Relaxed structures from a DFT study of the aqueous cleavage of the Zn-O bond of Zn(OH)(H2O)2-OSn(OH)3 (a cluster model of an oxide of In, Ga, Zn or Sn, such as IGZO or ITO) by HF2⁻; 3 further explicit waters

They can include metastable forms and fragments. Learned potentials proposed many of the starting structures.

The reactants' complex (2 F, 15 H, 10 O, 1 Sn and 1 Zn atoms, charge -1, singlet), relaxed in B3LYP-D4 in a continuum of water:
29
pbc="F F F"
O -1.893 -0.941 -1.07
Sn -1.81 0.787 0.289
O -1.418 2.311 1.581
O -2.662 1.81 -1.253
O 0.135 1.049 -0.456
Zn 1.16 -0.37 -1.428
O 2.99 0.481 -1.487
O 1.432 -1.894 -0.1
O -3.548 0.13 1.12
F 1.583 -0.502 2.068
F -0.952 -2.827 0.359
O -0.926 -0.644 1.716
O -0.045 -0.8 -2.86
O 3.24 1.174 1.023
H -1.611 -1.776 -0.577
H -2.149 2.416 2.21
H -2.449 2.753 -1.187
H 3.714 -0.115 -1.738
H 1.592 -1.436 0.777
H 0.556 -2.36 0.031
H -4.295 0.429 0.577
H 0.69 1.517 0.187
H 3.18 0.786 -0.54
H -0.975 -1.57 1.328
H 0.063 -0.501 1.893
H 0.138 -1.664 -3.257
H -1.25 -0.892 -1.871
H 2.578 0.572 1.475
H 2.932 2.078 1.189

The products' complex (2 F, 15 H, 10 O, 1 Sn and 1 Zn atoms, charge -1, singlet), relaxed in B3LYP-D4 in a continuum of water:
29
pbc="F F F"
O -2.288 -1.219 -1.046
Sn -1.092 -1.129 0.651
O -0.926 -3.144 0.973
O -1.488 1.098 0.446
O 0.322 -0.546 2.044
Zn 1.776 2.248 0.098
O 0.495 -1.093 -0.723
O 1.061 1.29 -1.546
O -2.645 -1.117 1.985
F 0.235 2.873 1.092
F 3.061 3.559 -0.33
O 2.428 0.746 1.269
O -1.757 1.115 -2.27
O 3.133 -1.353 -0.287
H -3.22 -1.31 -0.794
H -0.182 -3.504 0.469
H -0.811 1.762 0.776
H 0.2 1.607 -1.88
H 0.856 0.334 -1.259
H -1.643 1.326 -0.503
H -2.53 1.523 -2.687
H -3.035 -0.232 2.027
H 0.236 -1.599 -1.509
H 2.872 0.034 0.738
H 1.601 0.275 1.632
H -2.043 0.2 -1.991
H 2.153 -1.391 -0.452
H -0.107 -0.207 2.845
H 3.338 -2.146 0.231

An intermediate (2 F, 15 H, 10 O, 1 Sn and 1 Zn atoms, charge -1, singlet), relaxed in B3LYP-D4 in a continuum of water:
29
pbc="F F F"
O -3.115 -0.704 0.485
Sn -1.125 -0.8 0.954
O -0.613 -2.182 -0.48
O 0.815 -0.462 1.626
O -0.744 0.756 -0.398
Zn 0.902 1.762 -0.858
O -1.378 -2.071 2.537
O 2.268 0.324 -0.409
O -1.706 0.943 2.312
F 1.137 3.266 0.316
F 0.959 2.229 -2.716
O 0.668 2.066 2.645
O 0.536 0.022 -4.078
O 1.514 -1.625 -2.064
H -3.313 -1.362 -0.198
H -0.564 -3.071 -0.096
H 1.108 -1.183 2.204
H 1.869 -0.047 0.435
H 2.111 -0.413 -1.072
H -1.571 1.135 -0.73
H 1.091 0.03 -4.872
H -2.052 0.645 3.17
H -2.278 -2.43 2.524
H 0.941 1.156 2.374
H 0.848 2.609 1.838
H -0.888 1.495 2.516
H 0.721 -1.866 -1.513
H 0.706 0.891 -3.63
H 1.154 -1.109 -2.823

An intermediate (2 F, 15 H, 10 O, 1 Sn and 1 Zn atoms, charge -1, singlet), relaxed in B3LYP-D4 in a continuum of water:
29
pbc="F F F"
O 2.13 0.565 2.339
Sn 0.607 -0.531 1.521
O -0.939 -1.509 0.575
O 1.925 -1.983 0.883
O 0.789 0.58 -0.265
Zn -0.265 0.551 -1.926
O 0.04 -1.41 3.284
O -2.065 0.066 -1.155
O -0.785 1.144 2.081
F -0.253 2.161 -2.938
F -2.444 2.009 0.452
O 1.695 -2.731 -1.639
O -1.334 3.873 -1.122
O 0.303 -1.035 -3.036
H 1.799 1.419 2.655
H -2.326 0.846 -0.574
H 2.841 -1.745 1.094
H -1.495 -1.967 1.224
H -1.779 -0.628 -0.479
H 1.617 1.082 -0.289
H -1.474 1.496 1.399
H -1.279 0.929 2.889
H 0.646 -1.144 3.993
H 1.269 -3.601 -1.613
H 1.783 -2.447 -0.677
H -0.927 3.322 -1.826
H -1.749 3.213 -0.516
H 0.818 -0.817 -3.829
H 0.852 -1.704 -2.506
